Relaxed structures from a DFT study of the intrinsic stacking fault on (111) in a random zinc-blende Ga0.25Al0.75As alloy

They can include metastable forms and reference structures, such as a clean host or a free molecule. Learned potentials proposed many of the starting structures, and made any amorphous part.

The alloy (54 Al, 72 As and 18 Ga atoms), relaxed in r2SCAN:
144
Lattice="12.0427 -6.9528 0 0 13.9057 0 -2.0071 1.1588 19.692" pbc="T T T"
Al 6.021 -1.157 0.415
Al 10.038 -1.157 0.419
Al -0.002 2.316 0.421
Al 4.017 2.32 0.42
Ga 8.03 2.325 0.426
Al 2.012 5.794 0.419
Ga 6.027 5.795 0.429
Ga 10.027 5.79 0.428
Al -0.002 9.272 0.423
Al 4.016 9.267 0.419
Al 8.029 9.267 0.42
Al 2.004 12.744 0.418
As 8.029 -4.636 2.887
As 2.007 -1.16 2.887
As 6.022 -1.162 2.885
As 10.037 -1.162 2.888
As 0.001 2.32 2.889
As 4.015 2.317 2.887
As 8.027 2.318 2.893
As 2.009 5.797 2.887
As 6.021 5.795 2.895
As 10.033 5.795 2.894
As -0.002 9.272 2.889
As 4.012 9.271 2.887
Al 10.036 -3.481 3.708
Al 0.001 0.003 3.706
Al 4.015 -0.001 3.704
Al 8.03 -0.003 3.704
Al 2.011 3.48 3.706
Al 6.019 3.478 3.708
Ga 10.032 3.478 3.71
Al -0.001 6.955 3.707
Ga 4.017 6.955 3.713
Ga 8.026 6.955 3.712
Al 2.004 10.429 3.709
Al 6.02 10.423 3.706
As 6.02 -3.474 6.164
As 10.036 -3.474 6.167
As 0.001 0.002 6.164
As 4.013 -0.002 6.163
As 8.026 -0.001 6.164
As 2.006 3.477 6.164
As 6.022 3.476 6.166
As 10.033 3.477 6.169
As -0.001 6.952 6.165
As 4.012 6.955 6.17
As 8.028 6.953 6.168
As 2.006 10.432 6.167
Ga 10.034 -5.793 6.985
Al 4.014 -2.318 6.986
Al 8.027 -2.32 6.986
Al 2.01 1.162 6.985
Al 6.017 1.157 6.983
Al 10.034 1.157 6.982
Al 0.002 4.635 6.987
Ga 4.015 4.635 6.984
Al 8.027 4.636 6.985
Al 2.003 8.114 6.985
Ga 6.022 8.113 6.982
Al -0.004 11.592 6.982
As 10.038 -5.792 9.444
As 8.032 -2.319 9.443
As 2.008 1.156 9.443
As 6.026 1.16 9.441
As 10.037 1.158 9.442
As 0 4.635 9.445
As 4.017 4.636 9.443
As 8.03 4.633 9.442
As 2.007 8.111 9.443
As 6.021 8.11 9.443
As 0.004 11.588 9.44
As 4.013 11.586 9.443
Al 2.01 -1.159 10.264
Ga 6.02 -1.158 10.262
Al 10.035 -1.158 10.264
Al 0.005 2.317 10.261
Ga 4.017 2.315 10.259
Al 8.034 2.318 10.264
Al 2.008 5.793 10.261
Al 6.024 5.793 10.258
Ga 10.038 5.793 10.261
Al -0.001 9.273 10.261
Al 4.014 9.268 10.259
Al 8.026 9.269 10.259
As 2.006 -1.158 12.721
As 6.021 -1.158 12.722
As 10.035 -1.158 12.722
As -0.002 2.318 12.719
As 4.013 2.318 12.72
As 8.027 2.319 12.719
As 2.003 5.793 12.719
As 6.019 5.794 12.717
As 10.034 5.798 12.721
As -0.001 9.27 12.719
As 4.013 9.272 12.717
As 8.026 9.27 12.719
Al 10.033 -3.477 13.538
Al 0.002 -0.001 13.539
Al 4.014 -0.001 13.533
Al 8.028 0.003 13.538
Al 2.007 3.475 13.537
Al 6.02 3.477 13.537
Ga 10.037 3.48 13.536
Al -0.001 6.955 13.543
Ga 4.011 6.954 13.537
Al 8.023 6.953 13.537
Ga 2.006 10.429 13.54
Al 6.018 10.429 13.538
As 6.024 -3.478 15.995
As 10.034 -3.477 15.997
As -0.001 0 15.996
As 4.018 0 15.993
As 8.03 -0.002 15.996
As 2.01 3.477 15.995
As 6.022 3.477 15.994
As 10.037 3.479 15.997
As 4.015 6.949 15.996
As 0 6.952 15.998
As 8.03 6.952 15.994
As 2.006 10.428 15.997
Al 10.034 -5.794 16.823
Ga 4.015 -2.317 16.818
Al 8.026 -2.317 16.823
Ga 2.011 1.157 16.821
Ga 6.022 1.16 16.824
Al 10.035 1.161 16.82
Al 0 4.632 16.822
Al 4.017 4.632 16.82
Al 8.027 4.635 16.818
Al 2.011 8.108 16.818
Al 6.02 8.108 16.817
Al 0.002 11.591 16.819
As 4.015 -2.319 19.288
As 8.027 -2.318 19.289
As 2.005 1.16 19.29
As 6.023 1.163 19.291
As 10.038 1.161 19.287
As 0 4.634 19.288
As 4.016 4.638 19.288
As 8.029 4.635 19.287
As 2.011 8.11 19.286
As 6.021 8.11 19.286
As 10.031 8.109 19.289
As 0 11.585 19.287

The alloy (54 Al, 72 As and 18 Ga atoms), relaxed in r2SCAN:
144
Lattice="12.0427 -6.9528 0 0 13.9057 0 0 -2.3176 19.6919" pbc="T T T"
Al 8.029 -4.634 0.419
Al 2.004 -1.16 0.418
Al 6.021 -1.159 0.415
Ga 10.038 -1.151 0.427
Al 0.001 2.32 0.422
Al 4.02 2.319 0.419
Ga 8.035 2.318 0.426
Ga 12.035 2.314 0.43
Al 2.005 5.796 0.422
Al 6.023 5.792 0.421
Al 10.035 5.791 0.42
Al 4.01 9.269 0.419
As 8.028 -4.638 2.887
As 2.009 -1.157 2.886
As 6.023 -1.16 2.884
As 10.034 -1.158 2.894
As 0.002 2.314 2.89
As 4.016 2.319 2.887
As 8.029 2.318 2.893
As 12.041 2.319 2.895
As 2.005 5.795 2.889
As 6.018 5.794 2.888
As 10.037 5.793 2.887
As 4.014 9.269 2.887
Al 6.022 -3.478 3.705
Al 10.038 -3.48 3.704
Al 0.001 -0.006 3.708
Al 4.019 0.002 3.705
Al 8.026 0.001 3.707
Ga 12.04 0.001 3.71
Al 2.007 3.478 3.707
Ga 6.025 3.477 3.713
Ga 10.033 3.478 3.712
Al 8.028 6.945 3.707
Al 4.011 6.952 3.709
Al 2.008 10.432 3.706
As 6.02 -3.479 6.164
As 10.034 -3.478 6.164
As 0.002 0.001 6.167
As 4.014 -0.001 6.164
As 8.03 -0.002 6.166
As 12.041 -0.001 6.169
As 2.007 3.474 6.165
As 6.02 3.477 6.169
As 10.036 3.475 6.168
As 4.013 6.954 6.167
As 8.028 6.954 6.164
As 2.009 10.431 6.164
Al 10.034 -5.797 6.985
Al 4.017 -2.316 6.986
Al 8.025 -2.32 6.983
Al 2.01 1.158 6.987
Ga 6.023 1.158 6.984
Al 10.034 1.159 6.984
Al -0.001 4.633 6.982
Al 4.01 4.637 6.985
Ga 8.03 4.635 6.982
Al 2.004 8.115 6.983
Al 6.022 8.11 6.985
Ga -0.001 11.588 6.985
As 10.037 -5.793 9.442
As 4.014 -2.317 9.443
As 8.032 -2.314 9.441
As 2.006 1.161 9.444
As 6.023 1.162 9.443
As 10.035 1.16 9.442
As 0 4.637 9.442
As 4.013 4.638 9.443
As 8.027 4.636 9.444
As 2.009 8.114 9.44
As 6.019 8.112 9.443
As 0.001 11.593 9.444
Ga 8.027 -4.633 10.261
Al 12.041 -4.632 10.264
Al 2.011 -1.157 10.261
Ga 6.023 -1.159 10.259
Al 10.04 -1.156 10.264
Al 4.014 2.319 10.261
Al 8.03 2.319 10.259
Al 2.005 5.799 10.261
Al 6.02 5.794 10.259
Al 10.032 5.795 10.259
Ga 0.001 9.272 10.261
Al 4.015 9.273 10.264
As 8.029 -4.638 12.722
As 2.007 -1.162 12.719
As 6.022 -1.162 12.72
As 10.035 -1.16 12.719
As 0.001 2.316 12.722
As 4.012 2.314 12.72
As 8.027 2.315 12.717
As 2.008 5.79 12.719
As 6.022 5.792 12.718
As 10.035 5.791 12.719
As -0.001 9.273 12.721
As 4.015 9.269 12.721
Al 6.022 -3.48 13.532
Al 10.036 -3.476 13.537
Al -0.001 -0.002 13.539
Al 4.015 -0.004 13.537
Al 8.028 -0.002 13.536
Al 2.008 3.476 13.543
Ga 6.019 3.476 13.538
Al 10.031 3.474 13.538
Ga 0.003 6.954 13.535
Ga 4.015 6.95 13.54
Al 8.027 6.951 13.539
Al 2.01 10.426 13.538
As 12.04 -6.951 15.997
As 6.025 -3.474 15.993
As 10.037 -3.477 15.995
As 4.015 0.002 15.995
As 8.028 0.001 15.993
As 2.006 3.477 15.998
As 6.021 3.474 15.998
As 10.036 3.476 15.995
As 0.002 6.956 15.995
As 4.013 6.954 15.998
As 8.031 6.954 15.996
As 2.006 10.43 15.996
Al 10.033 -5.789 16.825
Ga 4.017 -2.319 16.82
Ga 8.031 -2.316 16.823
Al 12.039 -2.313 16.818
Al 2.006 1.157 16.823
Al 6.024 1.153 16.821
Al 10.035 1.155 16.817
Al 4.015 4.635 16.819
Al 8.027 4.635 16.819
Al 2.007 8.115 16.82
Ga 6.021 8.114 16.818
Al 0 11.59 16.822
As 10.036 -5.79 19.29
As 4.013 -2.318 19.289
As 8.03 -2.316 19.29
As 2.009 1.16 19.289
As 6.025 1.158 19.287
As 10.037 1.158 19.286
As 0 4.637 19.287
As 4.015 4.633 19.287
As 8.029 4.635 19.287
As 12.04 4.636 19.288
As 2.002 8.109 19.288
As 6.019 8.111 19.288

The alloy (54 Al, 72 As and 18 Ga atoms), relaxed in r2SCAN:
144
Lattice="12.0427 -6.9528 0 0 13.9057 0 2.0071 1.1588 19.6921" pbc="T T T"
Al 12.043 -4.639 0.423
Al 6.019 -1.162 0.414
Al 10.036 -1.157 0.419
Al 4.012 2.319 0.419
Al 8.029 2.32 0.419
Ga 12.044 2.326 0.429
Al 2.008 5.797 0.42
Al 6.025 5.795 0.421
Ga 10.041 5.794 0.428
Al 4.011 9.272 0.421
Al 8.031 9.266 0.419
Ga 2.001 12.743 0.426
As 12.044 -4.636 2.889
As 6.021 -1.161 2.885
As 10.036 -1.161 2.887
As 4.016 2.319 2.887
As 8.03 2.317 2.886
As 12.042 2.318 2.895
As 2.01 5.791 2.888
As 6.023 5.796 2.888
As 10.036 5.795 2.894
As 4.013 9.272 2.888
As 8.025 9.271 2.887
As 2.006 12.748 2.893
Al 10.035 -3.483 3.707
Al 4.016 0.003 3.705
Al 8.029 -0.001 3.704
Al 12.045 -0.003 3.705
Al 2.009 3.472 3.709
Al 6.026 3.479 3.706
Al 10.033 3.478 3.708
Al 4.014 6.955 3.707
Ga 8.032 6.954 3.713
Ga 12.041 6.954 3.712
Ga 2.005 10.431 3.71
Al 6.019 10.429 3.708
As 10.035 -3.474 6.164
As 4.017 0.002 6.164
As 8.028 -0.002 6.163
As 12.043 0 6.164
As 2.01 3.479 6.167
As 6.022 3.477 6.164
As 10.038 3.476 6.166
As 4.015 6.952 6.165
As 8.028 6.955 6.169
As 12.044 6.953 6.168
As 2.006 10.43 6.169
As 6.021 10.432 6.167
Al 8.029 -2.318 6.986
Al 12.042 -2.32 6.985
Ga 2.007 1.159 6.984
Al 6.025 1.162 6.986
Al 10.032 1.157 6.983
Al 4.018 4.635 6.987
Ga 8.03 4.635 6.984
Al 12.042 4.636 6.985
Al 2.007 8.11 6.983
Al 6.018 8.114 6.985
Ga 10.038 8.113 6.982
Al 4.011 11.592 6.982
As 8.024 -2.32 9.443
As 12.043 -2.319 9.442
As 2.006 1.161 9.444
As 6.019 1.156 9.443
As 10.037 1.159 9.441
As 4.011 4.635 9.445
As 8.028 4.635 9.443
As 12.041 4.633 9.442
As 2.005 8.111 9.442
As 6.018 8.111 9.443
As 10.032 8.11 9.443
As 4.015 11.588 9.44
Al 12.038 -4.637 10.259
Al 6.022 -1.159 10.264
Ga 10.032 -1.158 10.261
Al 4.017 2.317 10.261
Ga 8.029 2.315 10.259
Al 12.045 2.318 10.264
Al 2.004 5.795 10.264
Al 6.02 5.793 10.261
Al 10.036 5.793 10.259
Al 4.011 9.273 10.261
Al 8.026 9.268 10.259
Ga 2.007 12.746 10.26
As 12.044 -4.635 12.718
As 6.025 -1.158 12.72
As 10.038 -1.159 12.722
As 4.015 2.318 12.719
As 8.031 2.318 12.72
As 12.044 2.319 12.719
As 2.01 5.796 12.722
As 6.021 5.794 12.72
As 10.036 5.794 12.718
As 4.017 9.269 12.719
As 8.031 9.271 12.718
As 2.008 12.751 12.721
Al 10.035 -3.476 13.538
Al 4.019 -0.001 13.537
Al 8.031 -0.001 13.533
Al 12.045 0.003 13.538
Al 2.007 3.476 13.538
Al 6.024 3.475 13.537
Al 10.037 3.477 13.537
Al 4.016 6.955 13.543
Ga 8.027 6.954 13.538
Al 12.039 6.953 13.537
Ga 2.011 10.432 13.535
Ga 6.023 10.429 13.54
As 10.036 -3.478 15.996
As 4.012 0 15.994
As 8.029 0 15.993
As 12.043 -0.003 15.996
As 2.004 3.475 15.996
As 6.021 3.476 15.995
As 10.035 3.477 15.995
As 8.027 6.95 15.998
As 4.012 6.952 15.999
As 12.043 6.952 15.994
As 2.008 10.431 15.996
As 6.018 10.429 15.998
Ga 8.027 -2.317 16.818
Al 12.039 -2.317 16.824
Al 2.007 1.157 16.82
Ga 6.021 1.156 16.823
Ga 10.034 1.158 16.822
Al 4.012 4.632 16.822
Al 8.028 4.63 16.821
Al 12.044 4.635 16.818
Al 2.005 8.116 16.82
Al 6.022 8.11 16.819
Al 10.035 8.109 16.819
Al 4.013 11.592 16.818
As 8.028 -2.322 19.288
As 12.044 -2.318 19.289
As 2.007 1.158 19.287
As 6.017 1.158 19.291
As 10.035 1.16 19.29
As 4.011 4.636 19.288
As 8.028 4.635 19.288
As 12.044 4.636 19.287
As 2.007 8.117 19.288
As 6.023 8.113 19.287
As 10.038 8.108 19.286
As 4.014 11.588 19.287

The alloy (54 Al, 72 As and 18 Ga atoms), relaxed in r2SCAN:
144
Lattice="12.0427 -6.9528 0 0 13.9057 0 0 -2.3176 19.6919" pbc="T T T"
Al 10.035 -5.799 0.409
Al 4.013 -2.316 0.404
Al 8.032 -2.318 0.404
Al 12.041 -2.314 0.408
Al 2.008 1.159 0.407
Al 6.025 1.166 0.404
Ga 10.038 1.163 0.407
Al 4.017 4.638 0.409
Ga 8.031 4.631 0.408
Ga 12.039 4.634 0.408
Al 2.002 8.114 0.409
Al 6.02 8.109 0.406
As 10.036 -5.793 2.875
As 4.012 -2.316 2.872
As 8.028 -2.315 2.873
As 2.006 1.158 2.874
As 6.023 1.159 2.872
As 10.034 1.159 2.876
As 0.001 4.637 2.875
As 4.019 4.635 2.876
As 8.029 4.634 2.876
As 2.009 8.111 2.875
As 6.02 8.112 2.873
As -0.001 11.589 2.876
Al 12.041 -6.953 3.699
Al 6.02 -3.475 3.697
Al 10.035 -3.473 3.699
Al 4.016 0.004 3.699
Al 8.026 0.003 3.701
Al 2.011 3.477 3.699
Ga 6.028 3.474 3.706
Ga 10.036 3.476 3.699
Ga -0.001 6.957 3.703
Al 4.016 6.951 3.702
Al 8.028 6.953 3.698
Al 2.003 10.428 3.698
As 6.019 -3.479 6.165
As 10.033 -3.478 6.167
As 0.001 0 6.168
As 4.016 0.002 6.166
As 8.029 0 6.168
As 12.041 0 6.171
As 2.007 3.474 6.166
As 6.022 3.476 6.173
As 10.037 3.476 6.168
As 4.013 6.954 6.169
As 8.027 6.951 6.165
As 2.006 10.433 6.166
Al 10.034 -5.798 6.985
Al 4.016 -2.315 6.985
Al 8.023 -2.32 6.985
Al 2.01 1.157 6.987
Ga 6.023 1.158 6.992
Al 10.034 1.16 6.986
Al -0.001 4.633 6.982
Al 4.011 4.636 6.986
Ga 8.031 4.634 6.988
Ga 12.04 4.635 6.993
Al 2.004 8.116 6.983
Al 6.022 8.11 6.986
As 10.037 -5.795 9.443
As 4.013 -2.32 9.443
As 8.031 -2.317 9.443
As 2.005 1.158 9.445
As 6.022 1.158 9.449
As 10.036 1.157 9.443
As 0 4.635 9.443
As 4.013 4.635 9.444
As 8.027 4.633 9.447
As 2.01 8.112 9.441
As 6.019 8.11 9.444
As 0 11.59 9.45
Ga 8.026 -4.635 10.263
Al 12.041 -4.634 10.265
Al 2.011 -1.158 10.263
Ga 6.022 -1.163 10.262
Al 10.04 -1.158 10.265
Al 4.013 2.317 10.263
Al 8.031 2.316 10.262
Al 2.005 5.797 10.262
Al 6.019 5.793 10.261
Al 10.032 5.794 10.262
Ga 0.001 9.269 10.263
Al 4.016 9.271 10.265
As 8.029 -4.634 12.724
As 2.007 -1.158 12.721
As 6.022 -1.158 12.723
As 10.036 -1.157 12.72
As 0.001 2.32 12.723
As 4.012 2.318 12.722
As 8.028 2.319 12.72
As 2.008 5.794 12.721
As 6.022 5.796 12.719
As 10.035 5.795 12.721
As -0.001 9.276 12.723
As 4.015 9.272 12.722
Al 6.022 -3.477 13.535
Al 10.036 -3.473 13.539
Al -0.001 0.001 13.541
Al 4.015 -0.001 13.54
Al 8.029 0.001 13.539
Al 2.008 3.479 13.545
Ga 6.019 3.479 13.54
Al 10.031 3.478 13.539
Ga 0.003 6.956 13.537
Ga 4.014 6.953 13.543
Al 8.027 6.954 13.541
Al 2.011 10.429 13.54
As 12.041 -6.954 16
As 6.023 -3.478 15.996
As 10.036 -3.48 15.997
As 4.015 -0.002 15.998
As 8.028 -0.003 15.996
As 2.006 3.474 16.001
As 6.021 3.472 15.999
As 10.036 3.474 15.997
As 0.002 6.953 15.998
As 4.013 6.951 16.001
As 8.03 6.95 15.999
As 2.006 10.428 15.997
Al 10.033 -5.794 16.82
Ga 4.017 -2.321 16.818
Ga 8.029 -2.32 16.82
Al 12.039 -2.317 16.815
Al 2.007 1.155 16.819
Al 6.023 1.153 16.816
Al 10.036 1.156 16.811
Al 4.015 4.632 16.814
Al 8.027 4.631 16.815
Al 2.008 8.115 16.815
Ga 6.021 8.112 16.816
Al 0 11.586 16.818
As 10.037 -5.797 19.276
As 4.017 -2.315 19.277
As 8.029 -2.317 19.277
As 2.007 1.161 19.276
As 6.02 1.161 19.273
As 10.036 1.159 19.27
As 0.001 4.637 19.273
As 4.011 4.638 19.274
As 8.028 4.635 19.273
As 2.008 8.111 19.273
As 6.021 8.111 19.277
As 0 11.59 19.274

The alloy (54 Al, 72 As and 18 Ga atoms), relaxed in r2SCAN:
144
Lattice="12.0427 -6.9528 0 0 13.9057 0 2.0071 1.1588 19.6934" pbc="T T T"
Al 8.03 -2.32 0.404
Al 12.04 -2.317 0.408
Al 2.005 1.157 0.407
Al 6.023 1.162 0.405
Ga 10.036 1.161 0.405
Al 4.013 4.637 0.408
Ga 8.031 4.635 0.409
Ga 12.044 4.635 0.41
Al 2.004 8.115 0.409
Al 6.021 8.108 0.407
Al 10.034 8.104 0.411
Al 4.012 11.588 0.404
As 8.028 -2.319 2.871
As 12.041 -2.317 2.874
As 2.006 1.159 2.874
As 6.019 1.159 2.872
As 10.035 1.161 2.874
As 4.01 4.636 2.873
As 8.029 4.635 2.876
As 12.044 4.637 2.876
As 2.008 8.114 2.874
As 6.025 8.11 2.874
As 10.037 8.109 2.876
As 4.018 11.588 2.872
Al 10.035 -3.479 3.7
Al 4.009 -0.001 3.7
Al 8.027 0 3.694
Al 12.042 0.003 3.697
Al 2.004 3.474 3.7
Al 6.02 3.479 3.697
Al 10.036 3.479 3.697
Ga 8.034 6.949 3.707
Al 4.017 6.954 3.7
Ga 12.044 6.953 3.706
Ga 2.009 10.433 3.702
Al 6.023 10.427 3.7
As 10.034 -3.478 6.166
As 4.014 0.004 6.166
As 8.027 -0.002 6.162
As 12.04 -0.001 6.165
As 2.008 3.477 6.168
As 6.023 3.479 6.164
As 10.036 3.477 6.166
As 4.014 6.951 6.165
As 8.029 6.952 6.173
As 12.044 6.953 6.171
As 2.006 10.43 6.169
As 6.021 10.431 6.167
Al 8.029 -2.319 6.984
Al 12.041 -2.321 6.985
Ga 2.006 1.16 6.993
Al 6.025 1.163 6.984
Al 10.031 1.158 6.983
Al 4.017 4.634 6.986
Ga 8.031 4.634 6.992
Al 12.042 4.636 6.986
Al 2.006 8.11 6.981
Al 6.018 8.113 6.985
Ga 10.038 8.111 6.989
Al 4.011 11.593 6.982
As 8.026 -2.319 9.442
As 12.045 -2.318 9.442
As 6.021 1.158 9.442
As 10.039 1.161 9.441
As 4.013 4.636 9.444
As 8.03 4.636 9.449
As 12.043 4.635 9.444
As 2.008 8.112 9.442
As 6.021 8.113 9.443
As 10.035 8.111 9.449
As 4.017 11.589 9.441
As 2.008 1.162 9.45
Al 12.039 -4.634 10.263
Al 6.023 -1.158 10.264
Ga 10.033 -1.158 10.262
Al 4.02 2.319 10.263
Ga 8.03 2.314 10.261
Al 12.047 2.318 10.265
Al 2.006 5.796 10.264
Al 6.02 5.794 10.263
Al 10.039 5.793 10.263
Al 4.012 9.274 10.262
Al 8.026 9.27 10.261
Ga 2.009 12.746 10.264
As 12.04 -4.637 12.722
As 6.021 -1.16 12.721
As 10.035 -1.161 12.722
As 4.012 2.316 12.721
As 8.028 2.316 12.722
As 12.041 2.317 12.72
As 2.007 5.794 12.722
As 6.018 5.792 12.721
As 10.033 5.792 12.722
As 4.014 9.268 12.72
As 8.028 9.27 12.719
As 2.005 12.749 12.724
Al 10.033 -3.477 13.542
Al 4.017 -0.002 13.54
Al 8.029 -0.003 13.534
Al 12.042 0.001 13.538
Al 2.006 3.475 13.541
Al 6.021 3.474 13.54
Al 10.035 3.475 13.539
Al 4.014 6.953 13.544
Ga 8.024 6.953 13.541
Al 12.038 6.952 13.541
Ga 2.009 10.43 13.538
Ga 6.02 10.428 13.542
As 10.038 -3.477 16
As 4.014 0.001 15.997
As 8.032 0.001 15.995
As 12.045 0 15.997
As 2.006 3.478 16
As 6.023 3.477 15.998
As 10.037 3.477 15.998
As 4.015 6.953 16.001
As 8.03 6.95 16
As 12.045 6.953 15.999
As 2.011 10.432 15.999
As 6.022 10.429 16.001
Ga 8.029 -2.315 16.816
Al 12.041 -2.315 16.821
Al 2.009 1.159 16.819
Ga 6.025 1.157 16.818
Ga 10.037 1.159 16.82
Al 4.014 4.633 16.818
Al 8.031 4.631 16.818
Al 12.044 4.634 16.813
Al 2.005 8.115 16.816
Al 6.024 8.111 16.815
Al 10.035 8.11 16.817
Al 4.016 11.593 16.816
As 8.027 -2.32 19.276
As 12.043 -2.322 19.277
As 2.006 1.159 19.276
As 6.022 1.16 19.278
As 10.034 1.158 19.277
As 4.012 4.635 19.276
As 8.027 4.637 19.275
As 12.045 4.636 19.273
As 2.009 8.112 19.274
As 6.019 8.113 19.275
As 10.035 8.111 19.275
As 4.015 11.587 19.274

The alloy (54 Al, 72 As and 18 Ga atoms), relaxed in r2SCAN:
144
Lattice="12.0427 -6.9528 0 0 13.9057 0 -2.0071 1.1588 19.6919" pbc="T T T"
Al 4.014 -2.318 0.404
Al 8.032 -2.321 0.405
Al 2.008 1.158 0.407
Al 6.026 1.163 0.405
Ga 10.037 1.162 0.407
Al -0.001 4.636 0.409
Al 4.017 4.639 0.408
Ga 8.034 4.635 0.409
Al 2.007 8.113 0.409
Al 6.021 8.105 0.405
Al 10.033 8.105 0.409
Ga -0.002 11.586 0.409
As 10.033 -5.794 2.875
As 4.015 -2.318 2.872
As 8.028 -2.318 2.873
As 2.007 1.159 2.874
As 6.021 1.162 2.873
As 10.036 1.159 2.876
As -0.003 4.634 2.875
As 4.016 4.637 2.874
As 8.028 4.637 2.876
As 2.011 8.11 2.875
As 6.022 8.11 2.873
As 0.003 11.588 2.877
Al 10.033 -3.479 3.702
Al 4.015 0 3.697
Al 8.026 0.002 3.697
Al 2.008 3.48 3.699
Al 6.02 3.479 3.701
Ga 10.036 3.479 3.696
Al 0.004 6.953 3.698
Ga 4.021 6.951 3.709
Ga 8.028 6.953 3.705
Al 2.01 10.426 3.699
Al 6.022 10.427 3.7
Al -0.005 13.907 3.698
As 6.02 -3.477 6.166
As 10.036 -3.476 6.17
As -0.001 0.003 6.166
As 4.013 -0.002 6.165
As 8.026 -0.001 6.166
As 2.008 3.479 6.166
As 6.021 3.477 6.168
As 10.034 3.477 6.167
As -0.001 6.951 6.165
As 4.015 6.953 6.175
As 8.029 6.953 6.171
As 2.006 10.431 6.167
Ga 10.033 -5.794 6.993
Al 4.014 -2.319 6.986
Al 8.026 -2.32 6.986
Al 2.009 1.162 6.985
Al 6.016 1.158 6.984
Al 10.034 1.158 6.982
Al 0.002 4.635 6.987
Ga 4.016 4.635 6.993
Al 8.028 4.636 6.985
Al 2.003 8.114 6.985
Ga 6.023 8.111 6.989
Al -0.004 11.592 6.982
As 10.035 -5.791 9.45
As 8.029 -2.317 9.444
As 2.006 1.158 9.443
As 6.024 1.161 9.443
As 10.035 1.16 9.442
As -0.003 4.636 9.445
As 4.014 4.636 9.449
As 8.028 4.634 9.443
As 2.005 8.113 9.443
As 6.019 8.111 9.448
As 0.002 11.589 9.441
As 4.011 11.587 9.444
Al 8.024 -4.634 10.263
Al 2.008 -1.158 10.265
Ga 6.018 -1.157 10.263
Al 10.033 -1.156 10.265
Al 0.004 2.319 10.264
Ga 4.015 2.315 10.262
Al 8.032 2.319 10.265
Al 2.005 5.794 10.263
Al 6.024 5.794 10.261
Ga 10.037 5.793 10.263
Al -0.002 9.274 10.262
Al 4.011 9.27 10.261
As 8.029 -4.637 12.721
As 2.01 -1.16 12.722
As 6.024 -1.16 12.724
As 10.038 -1.159 12.723
As 0.001 2.316 12.721
As 4.016 2.315 12.723
As 8.03 2.317 12.721
As 2.006 5.791 12.721
As 6.022 5.792 12.72
As 10.037 5.796 12.723
As 0.002 9.268 12.721
As 4.016 9.27 12.719
Al 10.036 -3.478 13.541
Al 0.005 -0.002 13.54
Al 4.016 -0.003 13.535
Al 8.03 0.001 13.539
Al 2.009 3.473 13.54
Al 6.023 3.475 13.539
Ga 10.039 3.478 13.538
Al 0.002 6.953 13.545
Ga 4.013 6.953 13.539
Al 8.026 6.952 13.539
Ga 2.008 10.427 13.543
Al 6.021 10.428 13.541
As 6.021 -3.476 15.999
As 10.032 -3.475 16
As -0.003 0.002 15.997
As 4.015 0.001 15.996
As 8.027 -0.001 15.998
As 2.006 3.477 15.999
As 6.019 3.477 15.997
As 10.035 3.479 15.999
As -0.003 6.953 16.001
As 4.012 6.95 15.998
As 8.028 6.953 15.997
As 2.004 10.43 16.001
Al 10.035 -5.794 16.818
Ga 4.013 -2.315 16.816
Al 8.024 -2.316 16.819
Ga 2.008 1.158 16.818
Ga 6.021 1.159 16.82
Al 10.031 1.162 16.816
Al -0.002 4.633 16.819
Al 4.015 4.632 16.816
Al 8.027 4.635 16.812
Al 2.007 8.111 16.813
Al 6.019 8.11 16.814
Al -0.001 11.593 16.815
As 10.036 -5.793 19.274
As 8.031 -2.322 19.276
As 2.01 1.16 19.277
As 6.022 1.157 19.277
As 10.038 1.159 19.274
As 0.002 4.636 19.276
As 4.015 4.637 19.273
As 8.03 4.635 19.272
As 2.005 8.113 19.272
As 6.021 8.111 19.271
As 0.001 11.587 19.273
As 4.015 11.585 19.276
